Relaxed point defects in Bi3O2Se3 (I4/mmm)

Each is one defect in a periodic cell, named by the atoms that it adds and removes. Nearby atoms may have rearranged, and its site needn't be the most stable one. Unless it was free, the lattice is the bulk crystal's, which may come from another functional.

F in place of one Se atom (Bi48FO32Se47, charge +1), loosely relaxed in r2SCAN+rVV10:
128
Lattice="8.0349 -8.0349 0 8.0349 8.0349 0 6.0262 2.0087 22.3652" pbc="T T T"
Se 10.051 -6.017 1.178
Se 6.026 -2.001 1.193
Se 10.044 -1.999 1.193
Se 14.057 -2.008 1.179
Se 6.027 2.009 1.191
Se 10.044 2.009 1.193
Se 14.053 2.02 1.179
Se 10.048 6.027 1.178
Bi 8.034 -4.018 2.592
Bi 12.054 -4.013 2.559
Bi 4.01 0.005 2.591
Bi 8.033 0.004 2.599
Bi 12.057 0.005 2.591
Bi 16.069 0.009 2.635
Bi 8.035 4.027 2.591
Bi 12.049 4.023 2.56
O 8.035 -6.03 3.849
O 6.018 -4.03 3.844
O 10.05 -4.03 3.844
O 3.996 -2.012 3.834
O 8.034 -2.012 3.834
O 12.073 -2.012 3.833
O 6.016 0.002 3.843
O 10.052 0.003 3.843
O 3.998 2.021 3.833
O 8.035 2.02 3.833
O 12.072 2.02 3.833
O 6.02 4.038 3.843
O 10.05 4.038 3.845
O 8.035 6.04 3.849
O 1.994 0.001 3.865
O 14.077 0.003 3.865
Bi 10.076 -5.988 5.036
Bi 14.032 -2.031 5.036
Bi 14.026 2.048 5.04
Bi 10.071 6.003 5.038
Bi 6.03 -1.996 5.079
Bi 10.039 -1.996 5.076
Bi 6.032 2.007 5.078
Bi 10.037 2.009 5.079
Se 8.035 -4.028 6.546
Se 12.053 -4.015 6.52
Se 4.005 0.002 6.543
Se 8.036 0.001 6.528
Se 12.063 -0.003 6.542
Se 8.032 4.024 6.544
Se 12.051 4.02 6.523
F 16.073 -0.048 6.687
Bi 16.067 -0.016 8.861
Bi 8.035 -4.011 9.195
Bi 12.051 -4.027 9.18
Bi 4.029 -0.003 9.195
Bi 8.035 -0.004 9.193
Bi 12.039 -0.006 9.194
Bi 8.032 3.993 9.194
Bi 12.053 4.006 9.176
Se 10.004 -6.063 9.659
Se 6.028 -2.015 9.729
Se 10.038 -2.014 9.728
Se 14.099 -1.969 9.659
Se 6.028 2.001 9.729
Se 10.044 2.002 9.728
Se 14.094 1.973 9.653
Se 10.003 6.061 9.656
Se 16.07 0.004 12.468
Se 12.053 -4.014 12.602
Se 8.036 0.001 12.621
Se 12.047 0.001 12.608
Se 8.035 4.021 12.613
Se 12.052 4.023 12.604
Se 16.072 4.025 12.613
Se 12.057 8.037 12.611
Bi 10.048 -2.01 13.201
Bi 14.063 -2.001 13.175
Bi 6.024 2.011 13.2
Bi 10.047 2.01 13.2
Bi 14.065 2.002 13.173
Bi 18.074 2.003 13.177
Bi 10.039 6.034 13.178
Bi 14.06 6.024 13.202
Se 10.043 -2.014 15.843
Se 14.067 -2.004 15.823
Se 6.027 2.002 15.845
Se 10.044 2.003 15.845
Se 14.073 1.997 15.82
Se 18.073 1.997 15.824
Se 10.035 6.034 15.823
Se 14.062 6.02 15.844
Bi 12.053 -4.021 17.31
Bi 8.036 -0.004 17.31
Bi 12.055 -0.003 17.309
Bi 16.07 -0.003 17.312
Bi 8.036 4.015 17.308
Bi 12.053 4.013 17.31
Bi 16.07 4.013 17.31
Bi 12.052 8.031 17.309
O 14.06 -4.018 18.548
O 12.056 -2.012 18.535
O 16.07 -2.011 18.537
O 8.037 2.008 18.538
O 12.057 2.008 18.537
O 16.069 2.007 18.539
O 20.085 2.007 18.535
O 10.047 4.016 18.547
O 14.06 4.011 18.55
O 18.08 4.012 18.548
O 12.052 6.021 18.535
O 16.071 6.021 18.539
O 10.047 -0.003 18.551
O 14.061 -0.001 18.552
O 18.079 -0.002 18.55
O 14.06 8.03 18.551
Bi 10.045 -2.013 19.775
Bi 14.062 -2.014 19.776
Bi 6.027 2.005 19.778
Bi 10.044 2.005 19.775
Bi 14.062 2.005 19.777
Bi 18.08 2.005 19.776
Bi 10.044 6.022 19.775
Bi 14.061 6.023 19.775
Se 12.056 -4.023 21.201
Se 8.036 -0.003 21.2
Se 12.05 -0.006 21.213
Se 16.074 -0.005 21.213
Se 8.036 4.01 21.201
Se 12.05 4.018 21.212
Se 16.074 4.02 21.214
Se 12.057 8.032 21.201

F in place of one Se atom (Bi48FO32Se47, charge -1), loosely relaxed in r2SCAN+rVV10:
128
Lattice="8.0349 -8.0349 0 8.0349 8.0349 0 6.0262 2.0087 22.3652" pbc="T T T"
Se 10.029 -5.998 1.2
Se 6.028 -1.992 1.192
Se 10.032 -2.035 1.16
Se 14.036 -1.992 1.195
Se 5.995 2.047 1.167
Se 10.031 1.995 1.176
Se 14.065 2.041 1.165
Se 10.032 6.043 1.176
Bi 8.122 -3.903 2.549
Bi 11.938 -3.904 2.546
Bi 8.104 -0.074 2.558
Bi 11.955 -0.072 2.554
Bi 4.019 0.038 2.61
Bi 16.042 0.039 2.61
Bi 8.005 4.016 2.608
Bi 12.057 4.016 2.608
O 8.035 -6.026 3.828
O 5.995 -3.992 3.841
O 4 -1.995 3.826
O 1.998 0.01 3.844
O 6.004 0.001 3.837
O 14.061 0.002 3.836
O 3.997 2.01 3.829
O 8.036 2.027 3.819
O 12.031 2.028 3.819
O 6.036 4.043 3.841
O 10.033 4.032 3.843
O 8.032 6.041 3.827
O 10.032 -4.025 3.892
O 8.003 -1.99 3.877
O 12.062 -1.99 3.874
O 10.032 0.03 3.879
Bi 6.013 2.027 5.01
Bi 14.051 2.026 5.01
Bi 10.031 -6.026 5.066
Bi 5.995 -1.995 5.062
Bi 10.032 -1.99 5.094
Bi 14.067 -1.995 5.061
Bi 10.031 2.039 5.06
Bi 10.031 6.042 5.052
Se 8.025 -4.001 6.548
Se 12.045 -4.002 6.546
Se 8.028 0.009 6.549
Se 12.043 0.009 6.547
Se 4.005 0.01 6.557
Se 16.062 0.008 6.557
Se 8.028 4.035 6.557
Se 12.038 4.031 6.556
Bi 8.04 -4.028 9.179
Bi 12.051 -4.029 9.178
Bi 4.015 -0.003 9.188
Bi 8.04 0 9.183
Bi 12.05 0 9.18
Bi 16.079 -0.004 9.188
Bi 8.044 4.006 9.187
Bi 12.049 4.007 9.188
Se 10.049 -6.04 9.762
Se 6.029 -2.026 9.766
Se 10.05 -2.023 9.759
Se 14.068 -2.025 9.766
Se 6.032 1.996 9.774
Se 10.05 1.996 9.778
Se 14.067 1.993 9.76
Se 10.047 6.01 9.781
Se 12.065 -4.01 12.657
Se 8.038 0.002 12.66
Se 12.054 0 12.653
Se 16.072 0.005 12.659
Se 8.036 4.018 12.665
Se 12.051 4.023 12.659
Se 16.074 4.026 12.672
Se 12.059 8.035 12.658
Bi 10.05 -2.002 13.197
Bi 14.073 -1.997 13.206
Bi 6.03 2.011 13.209
Bi 10.047 2.011 13.206
Bi 14.058 2.017 13.188
Bi 18.089 2.016 13.186
Bi 10.039 6.036 13.206
Bi 14.064 6.032 13.198
Se 10.07 -1.998 15.844
Se 14.066 1.998 15.835
Se 18.088 1.998 15.834
Se 14.049 6.039 15.845
Se 14.071 -2.031 15.851
Se 6.032 2.006 15.86
Se 10.047 2.003 15.859
Se 10.051 6.005 15.854
Bi 12.017 -4.066 17.331
Bi 16.084 -0.089 17.333
Bi 8.044 0.001 17.339
Bi 12.068 -0.002 17.317
Bi 8.046 3.982 17.327
Bi 12.108 3.962 17.332
Bi 16.075 4.042 17.27
Bi 12.054 8.031 17.315
O 16.079 2.064 18.411
O 16.078 -2.055 18.543
O 14.064 -0.026 18.53
O 18.092 -0.025 18.53
O 14.087 4.014 18.548
O 14.056 -4.027 18.575
O 12.084 -2.029 18.559
O 10.065 -0.016 18.562
O 8.043 1.996 18.566
O 12.081 1.985 18.552
O 20.068 1.986 18.554
O 10.064 4.007 18.576
O 18.07 4.011 18.551
O 12.037 6.006 18.559
O 16.079 6.024 18.554
O 14.055 8.02 18.561
Bi 14.045 -2.08 19.781
Bi 10.054 -2.044 19.793
Bi 14.224 1.896 19.776
Bi 17.958 1.909 19.768
Bi 6.005 1.972 19.805
Bi 10.092 1.973 19.805
Bi 10.087 5.954 19.784
Bi 14.071 5.989 19.792
F 16.064 0.495 20.41
Se 12.058 -4.033 21.187
Se 8.04 -0.009 21.201
Se 12.132 0.004 21.218
Se 8.042 4.03 21.226
Se 12.067 4.001 21.189
Se 16.075 4.008 21.2
Se 11.988 8.035 21.221

F in place of one Se atom (Bi48FO32Se47, atomic moments summing to 0.6 μB), loosely relaxed in r2SCAN+rVV10:
128
Lattice="8.0349 -8.0349 0 8.0349 8.0349 0 6.0262 2.0087 22.3652" pbc="T T T"
Se 6.038 2.005 1.145
Se 14.076 2.039 1.144
Se 10.036 -5.989 1.165
Se 6.024 -1.997 1.184
Se 9.996 -1.995 1.158
Se 14.041 -1.995 1.159
Se 10.036 1.997 1.162
Se 10.039 6.036 1.153
Bi 8.128 -3.888 2.567
Bi 11.948 -3.909 2.578
Bi 8.129 -0.101 2.568
Bi 11.946 -0.079 2.58
Bi 4.026 0.019 2.64
Bi 16.042 0.022 2.639
Bi 8.006 4.024 2.638
Bi 12.061 4.027 2.64
O 8.039 -6.028 3.825
O 5.997 -3.99 3.848
O 4 -1.996 3.839
O 2.003 0.004 3.849
O 5.996 -0.004 3.848
O 14.063 -0.005 3.839
O 4.001 2.019 3.819
O 8.039 2.036 3.825
O 12.035 2.024 3.819
O 6.028 4.046 3.838
O 10.038 4.037 3.849
O 8.036 6.038 3.838
O 10.04 -4.021 3.893
O 8.003 -1.995 3.896
O 12.064 -1.996 3.879
O 10.039 0.028 3.895
Bi 6.019 2.019 5.019
Bi 14.053 2.026 5.02
Bi 10.031 -6.028 5.073
Bi 6.002 -1.994 5.091
Bi 10.036 -1.995 5.128
Bi 14.062 -1.995 5.084
Bi 10.03 2.038 5.075
Bi 10.035 6.04 5.083
Se 8.031 -4.006 6.543
Se 12.044 -4.003 6.543
Se 8.03 0.012 6.547
Se 12.045 0.009 6.544
Se 4.006 0.016 6.556
Se 16.062 0.011 6.552
Se 8.026 4.032 6.553
Se 12.041 4.025 6.553
Bi 8.038 -4.017 9.178
Bi 12.056 -4.014 9.179
Bi 4.018 -0.004 9.187
Bi 8.04 -0.002 9.181
Bi 12.056 -0.002 9.181
Bi 16.076 -0.004 9.188
Bi 8.043 4.02 9.185
Bi 12.053 4.018 9.184
Se 10.052 -6.029 9.75
Se 6.037 -2.017 9.754
Se 10.048 -2.018 9.753
Se 14.066 -2.018 9.756
Se 6.036 2 9.754
Se 10.051 1.996 9.763
Se 14.069 2.001 9.756
Se 10.052 6.015 9.759
Se 12.073 -4.012 12.642
Se 8.051 -0.001 12.649
Se 12.07 -0.001 12.646
Se 16.09 0.001 12.648
Se 8.056 4.021 12.646
Se 12.073 4.012 12.646
Se 16.084 4.018 12.644
Se 12.07 8.03 12.668
Bi 10.06 -2.007 13.182
Bi 14.083 -1.999 13.187
Bi 6.047 2.007 13.179
Bi 10.061 2.002 13.187
Bi 14.083 1.996 13.187
Bi 18.102 2.012 13.161
Bi 10.067 6.021 13.162
Bi 14.083 6.024 13.181
Se 10.064 -2.017 15.843
Se 14.063 -2.012 15.834
Se 6.062 2.026 15.832
Se 10.064 1.998 15.846
Se 14.063 1.997 15.834
Se 18.096 2.004 15.821
Se 10.061 6.014 15.822
Se 14.094 5.996 15.832
Bi 12.107 8.027 17.229
Bi 12.036 -4.068 17.303
Bi 8.063 -0.009 17.293
Bi 12.051 -0.009 17.278
Bi 16.014 -0.011 17.276
Bi 8.066 4.016 17.284
Bi 16.105 4.001 17.284
Bi 12.037 4.05 17.302
O 18.165 -0.009 18.388
O 12.075 -2.019 18.542
O 16.076 -2.014 18.491
O 10.057 -0.009 18.547
O 14.051 -0.007 18.52
O 8.051 2.013 18.521
O 12.074 2.005 18.542
O 16.077 1.998 18.492
O 20.119 1.98 18.511
O 10.051 4.037 18.543
O 18.087 3.985 18.541
O 12.08 6.037 18.514
O 16.086 6.006 18.521
O 14.089 8.025 18.537
O 14.067 -3.994 18.554
O 14.066 3.977 18.552
Bi 14.035 -2.031 19.737
Bi 18.001 1.839 19.736
Bi 6.023 1.992 19.743
Bi 14.035 2.01 19.736
Bi 14.06 6.02 19.743
Bi 9.973 6.163 19.73
Bi 10.046 -2.045 19.756
Bi 10.046 2.021 19.757
F 16.611 0.001 20.403
Se 12.071 -4.038 21.186
Se 8.057 -0.009 21.192
Se 12.068 -0.007 21.216
Se 16.112 3.924 21.207
Se 12.067 4.021 21.187
Se 8.074 4.093 21.21
Se 12.09 8.026 21.189
